Relaxed structures from a DFT study of an O vacancy in amorphous In-Ga-Zn oxide (In:Ga:Zn = 2:1:2)

They can include metastable forms and reference structures, such as a clean host or a free molecule. Learned potentials proposed many of the starting structures, and made any amorphous part.

A periodic cell (Ga14In28O90Zn28, charge +2), relaxed in r2SCAN:
160
Lattice="12.7584 0 0 0 12.7584 0 0 0 12.7584" pbc="T T T"
O 0.588 9.951 0.05
O 3.708 1.793 0.119
Zn 12.444 1.962 0.089
O 3.151 8.371 0.101
Zn 4.387 10.052 0.146
Zn 4.51 6.896 0.213
In 0.528 5.526 0.321
O 9.09 0.313 0.432
Zn 10.248 10.506 0.5
In 5.743 2.58 0.734
In 8.092 5.334 0.671
O 10.814 8.493 0.653
Ga 0.728 11.645 0.718
O 9.493 3.808 0.918
In 7.312 9.144 1.149
O 6.111 10.942 1.087
O 1.401 2.584 1.231
O 11.708 11.626 1.337
O 8.175 7.19 1.521
Zn 12.62 8.852 1.508
O 0.94 7.152 1.695
O 11.46 1.769 1.795
In 9.131 1.851 1.912
O 1.845 12.595 1.876
O 4.125 6.485 1.982
O 4.394 3.37 2.123
O 12.403 4.803 2.118
O 9.042 9.976 2.14
O 3.673 10.128 2.09
O 7.088 1.982 2.212
In 3.117 1.61 2.285
In 2.748 8.135 2.274
Zn 10.495 4.445 2.482
Ga 11.372 0.109 2.62
Zn 0.11 3.012 2.637
In 9.886 8.024 2.574
O 1.061 9.924 2.838
Ga 4.753 5.021 2.856
O 6.65 5.181 2.949
Ga 2.378 11.191 2.885
In 5.386 10.816 3.095
O 4.437 0.121 3.228
O 6.268 8.765 3.159
Zn 12.549 6.545 3.252
Zn 7.118 7.011 3.312
O 9.695 0.275 3.411
O 11.73 8.493 3.379
Zn 8.719 11.309 3.405
O 10.526 6.067 3.497
Zn 6.19 1.013 3.62
O 9.411 3.188 3.711
O 6.977 11.934 3.987
O 12.488 12.425 4.026
Zn 7.551 3.894 4.121
O 3.069 8.081 4.341
In 12.302 10.261 4.33
O 3.098 2.073 4.41
O 8.653 7.711 4.352
O 12.502 2.71 4.531
O 4.049 5.065 4.569
O 2.478 11.503 4.669
O 0.674 6.233 4.946
O 10.252 10.718 4.929
O 6.372 2.478 4.989
Ga 3.234 0.361 5.122
Zn 2.703 6.351 5.087
O 4.891 10.233 5.131
Ga 0.107 1.005 5.222
Ga 9.774 6.357 5.185
Zn 5.972 8.571 5.207
Zn 0.301 4.395 5.481
O 8.394 5.164 5.534
Zn 9.788 12.527 5.462
In 10.292 3.01 5.585
In 4.418 3.308 5.573
Zn 9.257 9.181 5.566
In 2.89 9.687 5.609
O 0.672 9.527 5.979
In 6.348 11.492 6.01
O 7.467 9.623 6.136
O 1.595 0.686 6.202
O 11.179 1.004 6.219
O 11.234 4.732 6.229
Zn 0.007 7.596 6.179
O 10.624 7.744 6.179
O 4.722 0.181 6.251
O 8.107 0.01 6.453
O 1.87 3.934 6.535
Zn 7.275 1.876 6.614
O 2.346 6.814 7.004
O 5.525 7.83 7.025
O 8.827 2.969 7.21
O 5.819 4.143 7.17
Zn 1.793 2.166 7.42
In 7.778 4.915 7.485
O 3.812 2.42 7.589
Ga 1.959 5.205 7.831
O 2.96 9.779 7.755
Ga 11.653 0.592 8.043
Ga 4.721 0.813 7.98
Zn 10.611 7.816 8.149
In 6.852 9.106 8.125
In 0.766 9.953 8.07
Zn 11.234 4.944 8.154
In 3.753 7.734 8.222
O 12.566 8.023 8.182
O 6.025 11.146 8.175
O 0.098 1.953 8.347
O 9.566 6.112 8.286
O 6.513 1.218 8.377
O 12.379 11.725 8.48
In 8.087 12.188 8.488
Ga 4.713 3.766 8.58
O 8.713 10.179 8.576
O 9.986 0.62 8.874
O 0.432 5.062 8.889
O 3.48 5.091 8.912
Zn 9.541 2.576 8.984
O 3.653 0.086 9.256
In 4.14 10.804 9.349
O 7.472 5.2 9.531
O 10.862 3.799 9.646
Zn 0.431 6.879 9.639
O 5.004 8.88 9.568
O 2.369 7.42 9.934
Ga 8.792 6.489 9.985
O 7.546 7.991 9.981
In 0.042 3.027 10.146
O 10.22 7.978 10.115
O 1.248 10.207 10.063
O 5.32 3.168 10.185
In 6.885 1.774 10.428
In 9.24 9.784 10.504
O 7.903 12.519 10.537
In 12.629 11.743 10.612
Zn 3.111 5.778 10.723
O 8.83 2.474 10.838
O 1.955 2.376 10.852
Zn 6.171 4.793 10.861
Ga 5.923 7.94 10.854
O 4.999 6.342 11.143
In 9.849 0.524 11.204
O 11.827 1.178 11.15
O 10.692 11.199 11.246
In 3.133 0.433 11.323
O 4.014 11.233 11.417
In 1.632 8.73 11.51
Zn 10.2 3.98 11.603
O 0.077 7.032 11.57
O 9.405 5.877 11.689
Zn 10.899 7.367 11.877
O 1.21 12.585 11.963
O 12.233 3.87 12.077
O 6.137 1.022 12.182
O 2.434 4.939 12.315
O 8.345 10.192 12.301
Ga 2.429 3.109 12.471
O 5.83 8.463 12.591
In 7.297 12.104 12.606
O 6.492 4.348 12.686

A periodic cell (Ga14In28O90Zn28, charge +2), relaxed in HSE06:
160
Lattice="12.7584 0 0 0 12.7584 0 0 0 12.7584" pbc="T T T"
O 3.714 1.778 0.106
Zn 12.406 1.996 0.106
O 3.147 8.377 0.111
O 0.618 9.936 0.091
Zn 4.376 10.067 0.143
Zn 4.521 6.928 0.229
In 0.539 5.527 0.327
O 9.084 0.339 0.425
Zn 10.253 10.5 0.496
In 8.125 5.345 0.63
In 5.761 2.591 0.732
O 10.818 8.495 0.656
Ga 0.725 11.648 0.693
O 9.49 3.818 0.932
In 7.305 9.159 1.141
O 6.115 10.956 1.083
O 1.417 2.569 1.244
O 11.71 11.646 1.316
O 8.169 7.189 1.494
Zn 12.629 8.847 1.532
O 0.953 7.145 1.71
O 11.45 1.781 1.813
In 9.128 1.862 1.918
O 1.85 12.578 1.851
O 4.122 6.487 1.991
O 4.394 3.372 2.092
O 12.402 4.806 2.111
O 9.03 9.973 2.128
O 3.665 10.126 2.097
O 7.092 1.974 2.202
In 3.139 1.596 2.271
In 2.754 8.131 2.288
Zn 10.497 4.441 2.497
Ga 11.368 0.111 2.61
Zn 0.13 3.019 2.638
In 9.878 8.032 2.555
Ga 4.737 5.013 2.86
O 1.055 9.916 2.879
Ga 2.362 11.184 2.879
O 6.621 5.185 2.991
O 6.258 8.778 3.145
In 5.377 10.823 3.087
O 4.446 0.121 3.205
Zn 12.546 6.541 3.259
Zn 7.099 7.021 3.27
O 9.692 0.273 3.397
O 11.707 8.499 3.382
Zn 8.713 11.313 3.39
O 10.512 6.078 3.494
Zn 6.195 1.014 3.617
O 9.41 3.188 3.736
O 6.968 11.924 3.987
O 12.471 12.419 4.021
Zn 7.552 3.913 4.145
O 8.636 7.734 4.317
In 12.29 10.258 4.336
O 3.141 2.067 4.395
O 3.058 8.094 4.356
O 12.521 2.705 4.524
O 4.022 5.041 4.566
O 2.492 11.512 4.657
O 10.247 10.721 4.921
O 6.375 2.478 4.995
O 0.67 6.232 4.957
Ga 3.244 0.365 5.117
Zn 2.705 6.359 5.107
O 4.881 10.247 5.124
Ga 0.105 1.003 5.206
Ga 9.731 6.398 5.156
Zn 5.956 8.594 5.213
Zn 0.317 4.386 5.5
Zn 9.791 12.531 5.457
In 10.305 3.015 5.591
In 4.435 3.306 5.57
O 8.4 5.188 5.561
Zn 9.242 9.193 5.556
In 2.879 9.707 5.606
O 0.66 9.535 5.984
In 6.347 11.488 6.004
O 7.456 9.625 6.146
O 4.727 0.171 6.249
O 1.599 0.697 6.174
O 11.187 1.007 6.216
Zn 12.737 7.598 6.167
O 10.588 7.744 6.178
O 11.272 4.677 6.266
O 8.104 12.753 6.457
Zn 7.284 1.866 6.616
O 1.875 3.93 6.559
O 2.376 6.793 7.032
O 5.502 7.864 7.041
O 8.832 2.968 7.203
O 5.834 4.151 7.169
Zn 1.799 2.157 7.411
In 7.795 4.902 7.499
O 3.837 2.416 7.571
O 2.941 9.8 7.759
Ga 1.976 5.191 7.857
Ga 11.664 0.584 8.036
Ga 4.732 0.811 7.971
In 6.838 9.116 8.126
In 0.75 9.935 8.069
Zn 11.262 4.927 8.175
In 3.737 7.774 8.226
Zn 10.61 7.801 8.154
O 12.558 8.006 8.169
O 6.02 11.147 8.168
O 9.592 6.096 8.314
O 6.519 1.207 8.381
O 0.12 1.921 8.37
O 12.389 11.719 8.47
In 8.085 12.192 8.489
Ga 4.729 3.758 8.57
O 8.682 10.19 8.592
O 9.997 0.603 8.864
O 3.478 5.042 8.942
O 0.45 5.06 8.909
Zn 9.557 2.553 8.974
O 3.673 0.091 9.257
In 4.17 10.822 9.344
O 7.466 5.23 9.521
O 10.886 3.759 9.646
Zn 0.457 6.881 9.636
O 4.993 8.894 9.573
O 2.384 7.42 9.947
Ga 8.786 6.506 9.981
O 7.529 7.998 9.971
O 10.195 8.005 10.121
O 1.133 10.127 10.074
In 0.048 2.993 10.159
O 5.36 3.169 10.166
In 6.891 1.764 10.428
In 9.22 9.802 10.505
O 7.906 12.52 10.535
In 12.601 11.72 10.593
Zn 3.128 5.772 10.731
O 8.826 2.463 10.815
Ga 5.914 7.947 10.85
O 1.945 2.355 10.875
Zn 6.176 4.795 10.862
In 9.844 0.528 11.205
O 11.812 1.177 11.175
O 5.009 6.348 11.162
O 10.677 11.203 11.234
In 3.11 0.429 11.315
O 3.989 11.236 11.4
In 1.624 8.717 11.531
Zn 10.215 3.983 11.576
O 0.086 7.027 11.579
O 9.415 5.876 11.671
Zn 10.913 7.39 11.862
O 1.204 12.534 11.913
O 12.243 3.876 12.075
O 6.166 1.04 12.19
O 2.421 4.922 12.316
O 8.339 10.207 12.298
Ga 2.43 3.096 12.484
O 5.832 8.483 12.581
In 7.305 12.12 12.615
O 6.525 4.348 12.686

A periodic cell (Ga14In28O90Zn28, charge +2), relaxed in r2SCAN:
160
Lattice="12.7584 0 0 0 12.7584 0 0 0 12.7584" pbc="T T T"
O 3.694 1.848 0.133
Zn 12.43 2.02 0.118
O 3.173 8.399 0.066
Zn 4.554 6.894 0.179
Zn 4.447 10.086 0.155
In 0.493 5.553 0.322
O 9.115 0.423 0.417
Zn 10.267 10.573 0.506
In 8.133 5.377 0.577
In 5.742 2.622 0.713
O 10.8 8.515 0.678
Ga 0.732 11.576 0.838
O 9.495 3.862 0.935
In 7.387 9.194 1.081
O 6.148 10.999 1.068
O 1.369 2.671 1.263
O 11.672 11.724 1.31
Zn 12.618 8.86 1.388
O 8.244 7.208 1.489
O 0.939 7.203 1.665
O 11.443 1.864 1.829
In 9.105 1.935 1.935
O 4.179 6.491 1.95
O 1.923 12.675 1.871
O 4.41 3.371 2.14
O 3.714 10.107 2.101
O 7.049 1.863 2.15
O 12.351 4.893 2.158
In 2.798 8.108 2.185
O 9.079 10.026 2.166
In 3.104 1.659 2.293
Zn 10.43 4.549 2.527
O 0.974 10.233 2.474
Ga 11.36 0.191 2.611
In 9.902 8.095 2.645
Zn 0.064 3.093 2.673
Ga 2.49 11.266 2.849
Ga 4.757 5.021 2.858
O 6.639 5.151 2.981
O 6.336 8.778 2.955
In 5.435 10.838 3.065
Zn 7.142 6.961 3.167
O 4.422 0.09 3.276
Zn 12.552 6.609 3.274
O 9.702 0.359 3.445
O 11.813 8.559 3.364
Zn 8.758 11.387 3.404
O 10.458 6.169 3.566
Zn 6.177 1.037 3.65
O 9.352 3.291 3.745
O 6.99 11.932 4.011
O 12.536 12.499 3.968
O 2.852 8.09 4.239
In 12.387 10.36 4.244
Zn 7.524 3.987 4.298
O 3.075 2.056 4.416
O 8.549 7.798 4.402
O 3.996 5.074 4.537
O 12.45 2.737 4.588
O 2.521 11.423 4.653
Zn 6.61 8.755 4.887
O 10.318 10.771 4.896
O 6.318 2.506 5.014
O 0.64 6.265 4.993
Zn 2.665 6.357 5.048
Ga 3.23 0.33 5.111
O 5.061 10.048 5.109
Ga 0.118 1.014 5.243
Ga 9.74 6.333 5.298
Zn 0.232 4.446 5.543
Zn 9.795 12.542 5.514
In 10.325 2.956 5.57
In 4.335 3.327 5.587
Zn 9.407 9.248 5.636
In 3.02 9.62 5.571
O 8.195 5.347 5.658
O 0.703 9.58 5.912
In 6.35 11.496 6.042
Zn 12.711 7.705 6.118
O 1.611 0.643 6.196
O 11.095 4.832 6.153
O 10.64 7.788 6.176
O 7.601 9.674 6.236
O 4.682 0.096 6.263
O 11.249 0.921 6.262
O 8.102 0.01 6.452
O 1.845 3.919 6.522
Zn 7.294 1.944 6.622
O 2.536 6.775 6.986
O 8.916 2.859 7.091
O 5.618 4.234 7.163
Zn 1.798 2.133 7.43
In 7.168 5.632 7.435
O 5.924 7.423 7.465
O 3.79 2.342 7.597
O 3.058 9.667 7.677
Ga 1.945 5.217 7.805
Ga 4.72 0.73 7.995
In 0.868 9.991 8.011
Ga 11.696 0.541 8.105
Zn 11.076 5.029 8.101
Zn 10.658 7.925 8.187
O 12.614 8.121 8.17
In 6.909 9.18 8.21
O 6.047 11.169 8.177
O 9.532 6.311 8.264
In 3.877 7.639 8.294
O 6.49 1.246 8.357
O 0.125 1.928 8.361
In 8.106 12.232 8.492
Ga 4.619 3.7 8.607
O 8.781 10.234 8.594
O 12.442 11.678 8.584
O 0.362 5.135 8.775
O 10.02 0.631 8.894
Zn 9.516 2.631 8.887
O 3.374 4.997 8.983
O 3.622 0.066 9.285
In 3.912 10.757 9.447
O 7.415 5.365 9.501
O 10.858 3.839 9.578
Zn 0.423 6.891 9.603
O 4.994 8.944 9.591
O 2.378 7.402 9.915
Ga 8.799 6.576 9.969
O 1.616 10.284 9.971
In 0.016 3.044 10.13
O 7.601 8.117 10.092
O 5.335 3.204 10.193
O 10.275 8.067 10.154
In 6.902 1.81 10.395
In 9.284 9.86 10.527
O 7.93 12.574 10.542
In 12.738 11.601 10.724
O 8.838 2.544 10.771
Zn 6.171 4.84 10.834
Zn 3.076 5.764 10.75
O 1.932 2.411 10.874
Ga 5.935 7.989 10.856
O 4.98 6.395 11.092
In 9.896 0.584 11.181
O 11.846 1.284 11.185
O 10.731 11.261 11.248
In 3.11 0.46 11.372
Zn 10.205 4.004 11.527
O 0.097 7.066 11.546
In 1.669 8.73 11.463
O 4.025 11.289 11.491
O 9.431 5.907 11.64
Zn 10.922 7.414 11.882
O 6.119 1.083 12.142
O 12.213 3.947 12.058
O 1.212 12.574 12.06
O 8.399 10.298 12.322
O 2.425 4.979 12.364
Ga 2.4 3.146 12.49
O 0.435 10.014 12.546
O 5.848 8.487 12.599
In 7.321 12.215 12.627
O 6.467 4.426 12.683

A periodic cell (Ga14In28O90Zn28, charge +2), relaxed in r2SCAN:
160
Lattice="12.7584 0 0 0 12.7584 0 0 0 12.7584" pbc="T T T"
O 3.687 1.797 0.128
Zn 12.43 1.958 0.116
O 3.158 8.374 0.07
Zn 4.53 6.867 0.186
Zn 4.447 10.048 0.17
In 0.488 5.501 0.313
O 9.094 0.372 0.423
Zn 10.248 10.51 0.519
In 8.088 5.336 0.633
In 5.731 2.566 0.714
O 10.786 8.456 0.68
O 9.474 3.822 0.931
Ga 0.725 11.517 0.863
In 7.361 9.125 1.145
O 6.148 10.927 1.121
O 1.362 2.621 1.252
O 11.66 11.659 1.329
Zn 12.609 8.811 1.389
O 8.22 7.166 1.537
O 0.933 7.154 1.66
O 11.43 1.809 1.823
In 9.09 1.884 1.937
O 1.911 12.644 1.882
O 4.152 6.457 1.952
O 4.403 3.339 2.135
O 12.368 4.827 2.143
O 3.724 10.061 2.117
O 7.033 1.839 2.172
In 2.774 8.083 2.193
O 9.066 9.966 2.184
In 3.095 1.623 2.294
Zn 10.444 4.49 2.507
O 0.999 10.194 2.475
Ga 11.335 0.139 2.615
In 9.917 8.036 2.65
Zn 0.061 3.029 2.669
Ga 4.764 4.994 2.847
Ga 2.519 11.248 2.853
O 6.651 5.132 2.964
O 6.335 8.71 3.133
In 5.444 10.72 3.135
O 4.39 0.018 3.294
Zn 12.563 6.549 3.265
Zn 7.181 6.938 3.292
O 9.678 0.305 3.445
O 11.829 8.52 3.356
Zn 8.737 11.321 3.429
Zn 6.154 0.971 3.649
O 10.509 6.099 3.553
O 9.355 3.237 3.734
O 6.969 11.89 4.027
O 12.513 12.459 3.975
O 2.851 8.057 4.25
In 12.378 10.324 4.238
Zn 7.518 3.921 4.263
O 3.076 2.023 4.414
O 8.638 7.714 4.416
O 4.016 5.047 4.534
O 12.443 2.694 4.587
O 2.47 11.403 4.659
O 10.303 10.719 4.897
O 6.311 2.457 5.011
O 0.639 6.223 4.993
Zn 2.659 6.311 5.033
Ga 3.227 0.292 5.111
Ga 0.107 0.972 5.247
Zn 6.294 8.526 5.189
O 4.975 10.029 5.184
Ga 9.771 6.286 5.283
Zn 0.227 4.403 5.538
Zn 9.789 12.491 5.516
In 10.312 2.917 5.569
In 4.338 3.292 5.578
O 8.213 5.283 5.619
Zn 9.351 9.189 5.595
In 2.931 9.6 5.582
O 0.677 9.549 5.931
Zn 12.695 7.664 6.12
In 6.34 11.452 6.052
O 1.605 0.619 6.199
O 11.096 4.787 6.159
O 10.648 7.748 6.188
O 7.558 9.632 6.205
O 4.678 0.068 6.271
O 11.234 0.883 6.265
O 1.841 3.885 6.521
O 8.094 12.724 6.46
Zn 7.292 1.897 6.617
O 2.512 6.734 6.973
O 8.907 2.822 7.095
O 5.616 4.219 7.146
O 5.941 7.476 7.167
Zn 1.789 2.104 7.433
In 7.179 5.609 7.375
O 3.789 2.324 7.598
O 3.026 9.637 7.695
Ga 1.937 5.175 7.809
Ga 4.709 0.712 7.997
In 0.835 9.956 8.044
Ga 11.681 0.51 8.109
Zn 11.063 4.982 8.106
Zn 10.642 7.88 8.184
O 12.603 8.076 8.184
In 6.928 9.148 8.198
O 6.023 11.116 8.201
O 9.507 6.258 8.259
In 3.829 7.623 8.259
O 6.487 1.202 8.362
O 0.106 1.902 8.356
In 8.107 12.201 8.499
Ga 4.632 3.683 8.598
O 8.784 10.205 8.596
O 12.419 11.65 8.599
O 0.36 5.085 8.785
O 10.006 0.598 8.903
Zn 9.5 2.592 8.894
O 3.392 4.99 8.967
O 3.623 0.028 9.286
In 3.964 10.719 9.418
O 7.327 5.41 9.456
O 5.008 8.843 9.53
O 10.836 3.805 9.592
Zn 0.408 6.845 9.613
O 2.364 7.371 9.916
Ga 8.773 6.539 9.962
O 1.589 10.26 9.991
In 12.755 3 10.135
O 7.581 8.096 10.066
O 5.335 3.162 10.182
O 10.248 8.018 10.151
In 6.883 1.746 10.411
In 9.262 9.819 10.538
O 7.918 12.513 10.553
Zn 3.073 5.734 10.745
In 12.714 11.581 10.743
O 8.816 2.496 10.774
Zn 6.168 4.796 10.834
O 1.915 2.352 10.868
Ga 5.928 7.938 10.859
O 4.972 6.351 11.114
In 9.878 0.539 11.192
O 11.843 1.207 11.181
O 10.708 11.214 11.266
In 3.105 0.395 11.371
Zn 10.172 3.97 11.548
In 1.651 8.7 11.464
O 4.058 11.227 11.47
O 9.37 5.865 11.643
O 0.075 7.016 11.551
Zn 10.894 7.36 11.88
O 12.191 3.888 12.06
O 1.217 12.515 12.083
O 6.109 1.009 12.159
O 2.412 4.926 12.344
O 8.373 10.222 12.344
Ga 2.393 3.093 12.477
O 5.846 8.445 12.603
O 0.411 9.965 12.56
In 7.309 12.135 12.642
O 6.468 4.356 12.67

A periodic cell (Ga14In28O90Zn28, charge +2), relaxed in HSE06:
160
Lattice="12.7584 0 0 0 12.7584 0 0 0 12.7584" pbc="T T T"
O 3.682 1.795 0.13
O 3.168 8.346 0.087
Zn 12.343 2.093 0.18
Zn 4.578 6.871 0.186
Zn 4.431 10.054 0.172
In 0.498 5.526 0.338
O 9.097 0.409 0.425
In 8.165 5.34 0.527
Zn 10.256 10.515 0.521
In 5.75 2.598 0.707
O 10.801 8.464 0.697
Ga 0.697 11.551 0.809
O 9.481 3.831 0.96
In 7.373 9.161 1.076
O 6.14 10.967 1.063
O 1.367 2.628 1.301
O 11.65 11.706 1.3
Zn 12.615 8.813 1.41
O 8.23 7.157 1.463
O 0.95 7.165 1.68
O 1.938 12.611 1.811
O 11.414 1.857 1.891
In 9.085 1.91 1.952
O 4.191 6.438 1.952
O 4.399 3.324 2.111
O 3.694 10.047 2.12
O 7.039 1.833 2.151
O 12.348 4.859 2.172
In 2.819 8.033 2.204
O 9.061 9.963 2.17
In 3.116 1.597 2.282
Zn 10.42 4.508 2.548
O 0.921 10.214 2.469
Ga 11.342 0.161 2.611
In 9.883 8.04 2.648
Zn 0.08 3.07 2.716
Ga 2.453 11.21 2.823
Ga 4.731 4.958 2.871
O 6.321 8.742 2.923
O 6.592 5.108 3.048
Zn 7.117 6.913 3.124
In 5.415 10.812 3.053
O 4.423 0.049 3.255
Zn 12.541 6.563 3.292
O 9.688 0.316 3.443
O 11.788 8.508 3.377
Zn 8.752 11.344 3.396
O 10.429 6.129 3.586
Zn 6.169 1.005 3.651
O 9.331 3.253 3.773
O 6.977 11.88 4.001
O 12.517 12.457 3.962
In 12.358 10.319 4.233
Zn 7.508 3.959 4.341
O 2.85 8.043 4.254
O 3.087 1.995 4.402
O 8.52 7.754 4.384
O 3.939 4.988 4.529
O 12.439 2.687 4.621
O 2.524 11.38 4.622
Zn 6.627 8.739 4.843
O 10.303 10.725 4.882
O 6.297 2.463 5.042
O 0.631 6.223 5.015
Ga 3.232 0.278 5.103
Zn 2.659 6.313 5.083
O 5.061 10.01 5.086
Ga 0.109 0.956 5.247
Ga 9.711 6.291 5.32
In 3.026 9.597 5.543
Zn 9.805 12.5 5.517
In 10.333 2.917 5.567
In 4.313 3.269 5.597
Zn 0.222 4.407 5.583
Zn 9.392 9.203 5.627
O 8.16 5.333 5.721
O 0.682 9.547 5.887
In 6.357 11.444 6.023
Zn 12.662 7.676 6.098
O 1.611 0.587 6.176
O 11.077 4.783 6.157
O 10.606 7.748 6.186
O 7.587 9.617 6.235
O 4.677 0.016 6.252
O 11.268 0.849 6.286
O 8.106 12.702 6.451
Zn 7.306 1.859 6.615
O 1.822 3.842 6.554
O 2.587 6.668 7.03
O 8.938 2.759 7.065
O 5.517 4.234 7.173
Zn 1.803 2.047 7.444
In 7.049 5.621 7.432
O 5.875 7.423 7.506
O 3.806 2.236 7.59
O 3.026 9.636 7.649
Ga 1.945 5.133 7.838
Ga 4.736 0.613 7.995
In 0.856 9.936 7.973
Ga 11.707 0.458 8.124
Zn 11.099 4.997 8.117
O 6.078 11.16 8.143
Zn 10.662 7.914 8.215
O 12.61 8.093 8.162
In 6.886 9.174 8.208
O 9.607 6.285 8.317
In 3.846 7.658 8.295
O 6.488 1.188 8.362
O 0.159 1.807 8.422
In 8.096 12.191 8.492
Ga 4.582 3.598 8.619
O 8.762 10.202 8.601
O 12.442 11.584 8.598
O 0.34 5.122 8.755
O 10.034 0.552 8.908
Zn 9.536 2.55 8.866
O 3.278 4.793 9.066
O 3.626 12.752 9.301
O 7.395 5.384 9.467
In 3.788 10.698 9.521
O 10.886 3.748 9.552
Zn 0.444 6.857 9.59
O 4.955 8.955 9.601
O 2.396 7.342 9.926
Ga 8.788 6.569 9.954
O 1.602 10.154 9.958
O 7.57 8.104 10.075
In 0.002 2.948 10.165
O 5.378 3.162 10.177
O 10.247 8.087 10.183
In 6.903 1.75 10.394
In 9.242 9.858 10.532
O 7.932 12.52 10.549
O 8.82 2.496 10.734
In 12.722 11.41 10.724
Zn 6.178 4.807 10.817
Zn 3.087 5.696 10.763
Ga 5.909 7.968 10.837
O 1.904 2.352 10.923
O 4.983 6.364 11.09
In 9.885 0.546 11.193
O 10.717 11.223 11.248
O 11.759 1.355 11.272
In 3.034 0.426 11.383
Zn 10.213 3.968 11.46
O 0.106 7.034 11.549
In 1.667 8.64 11.497
O 3.923 11.256 11.535
O 9.429 5.866 11.607
Zn 10.928 7.403 11.87
O 1.139 12.497 11.993
O 12.213 3.969 12.059
O 6.143 1.061 12.155
O 8.39 10.272 12.337
O 2.41 4.929 12.388
Ga 2.386 3.101 12.526
O 0.428 9.96 12.534
O 5.843 8.467 12.58
In 7.321 12.193 12.646
O 6.49 4.394 12.674

A periodic cell (Ga14In28O90Zn28, charge +2), relaxed in r2SCAN:
160
Lattice="12.7584 0 0 0 12.7584 0 0 0 12.7584" pbc="T T T"
O 3.662 1.838 0.119
Zn 12.391 2.031 0.052
O 3.101 8.405 0.06
Zn 4.377 10.101 0.138
Zn 4.471 6.899 0.169
In 0.45 5.542 0.271
O 9.095 0.39 0.394
Zn 10.216 10.577 0.466
In 8.076 5.369 0.552
O 10.744 8.513 0.609
In 5.699 2.61 0.696
Ga 0.693 11.567 0.799
O 9.445 3.854 0.884
In 7.324 9.207 1.044
O 6.1 11.017 1.042
O 1.331 2.668 1.225
Zn 12.56 8.852 1.339
O 11.638 11.704 1.287
O 8.176 7.217 1.436
O 0.883 7.194 1.62
O 11.415 1.854 1.782
O 1.887 12.661 1.835
In 9.078 1.923 1.889
O 4.112 6.488 1.943
O 7.024 1.841 2.106
O 4.376 3.364 2.135
O 12.317 4.873 2.111
O 9.03 10.032 2.117
O 3.674 10.105 2.087
In 2.729 8.115 2.173
In 3.065 1.651 2.266
O 0.941 10.205 2.446
Zn 10.398 4.536 2.457
Ga 11.337 0.185 2.578
Zn 0.031 3.08 2.639
In 9.85 8.098 2.57
Ga 4.713 5.022 2.841
Ga 2.439 11.255 2.826
O 6.599 5.158 2.935
O 6.289 8.787 2.932
In 5.394 10.847 3.041
Zn 7.081 6.976 3.122
Zn 12.501 6.594 3.223
O 4.391 0.092 3.262
O 11.758 8.551 3.306
O 9.684 0.363 3.421
Zn 8.74 11.388 3.368
O 10.402 6.17 3.472
Zn 6.166 1.027 3.618
O 9.32 3.283 3.685
O 12.514 12.482 3.934
O 6.97 11.928 3.975
Zn 7.495 3.994 4.25
O 2.809 8.073 4.226
In 12.343 10.337 4.209
O 8.511 7.809 4.344
O 3.035 2.051 4.388
O 3.986 5.064 4.542
O 12.424 2.719 4.561
O 2.479 11.415 4.63
O 0.591 6.231 4.936
Zn 6.551 8.766 4.867
O 10.277 10.761 4.859
O 6.322 2.495 4.965
Zn 2.617 6.332 5.03
Ga 3.208 0.32 5.078
O 5.021 10.071 5.09
Ga 0.104 0.99 5.215
Ga 9.665 6.353 5.188
In 10.317 2.895 5.475
In 4.346 3.288 5.539
In 2.983 9.612 5.546
Zn 9.759 12.527 5.495
Zn 0.188 4.436 5.559
O 8.148 5.353 5.598
Zn 9.365 9.238 5.6
O 0.642 9.54 5.883
In 6.335 11.526 6.002
O 11.019 4.819 6.064
Zn 12.672 7.654 6.082
O 10.594 7.758 6.127
O 4.665 0.125 6.228
O 1.594 0.634 6.173
O 11.233 0.894 6.231
O 7.565 9.68 6.201
O 8.08 0.062 6.427
O 1.801 3.906 6.517
Zn 7.282 2.051 6.637
O 2.448 6.764 6.962
O 8.972 2.922 7.084
O 5.738 4.13 7.1
Zn 1.785 2.117 7.415
In 7.123 5.696 7.391
O 5.868 7.455 7.395
O 3.787 2.365 7.576
O 2.993 9.644 7.646
Ga 2.025 5.166 7.814
Zn 10.471 4.889 7.893
Ga 4.706 0.722 7.974
In 0.807 9.914 7.981
Ga 11.695 0.511 8.076
Zn 10.588 7.876 8.132
O 12.552 8.024 8.142
O 6.032 11.211 8.128
O 9.25 6.396 8.156
In 6.846 9.207 8.178
O 6.471 1.276 8.338
O 0.105 1.903 8.338
In 3.836 7.599 8.265
O 12.408 11.63 8.547
In 8.064 12.239 8.459
Ga 4.707 3.697 8.552
O 8.733 10.235 8.562
O 10.011 0.59 8.859
Zn 9.551 2.537 8.889
O 3.595 5.14 8.861
O 0.697 4.978 9.057
O 3.579 0.055 9.239
In 3.789 10.738 9.435
O 10.81 3.925 9.47
O 7.298 5.379 9.488
O 4.937 8.961 9.54
Zn 0.389 6.802 9.567
O 2.342 7.397 9.889
O 1.56 10.241 9.937
Ga 8.665 6.6 9.955
In 0.011 3.124 10.051
O 10.187 8.021 10.084
O 7.513 8.151 10.083
O 5.299 3.188 10.181
In 6.891 1.827 10.383
In 9.232 9.843 10.489
O 7.91 12.589 10.512
O 8.842 2.536 10.748
Zn 3.024 5.722 10.667
In 12.703 11.561 10.687
Zn 6.076 4.852 10.838
Ga 5.842 8.018 10.842
O 1.908 2.388 10.854
O 11.797 1.325 11.116
O 4.911 6.417 11.101
In 9.881 0.559 11.165
O 10.694 11.235 11.214
In 3.047 0.475 11.33
In 1.606 8.685 11.439
Zn 10.161 4.012 11.467
O 0.031 7.055 11.508
O 3.939 11.295 11.469
O 9.353 5.904 11.594
Zn 10.855 7.389 11.823
O 12.151 3.956 12
O 1.146 12.571 12.021
O 6.095 1.086 12.114
O 2.387 4.971 12.307
O 8.344 10.296 12.278
Ga 2.373 3.14 12.461
O 0.391 10.006 12.508
O 5.763 8.519 12.583
In 7.283 12.215 12.595
O 6.412 4.414 12.669
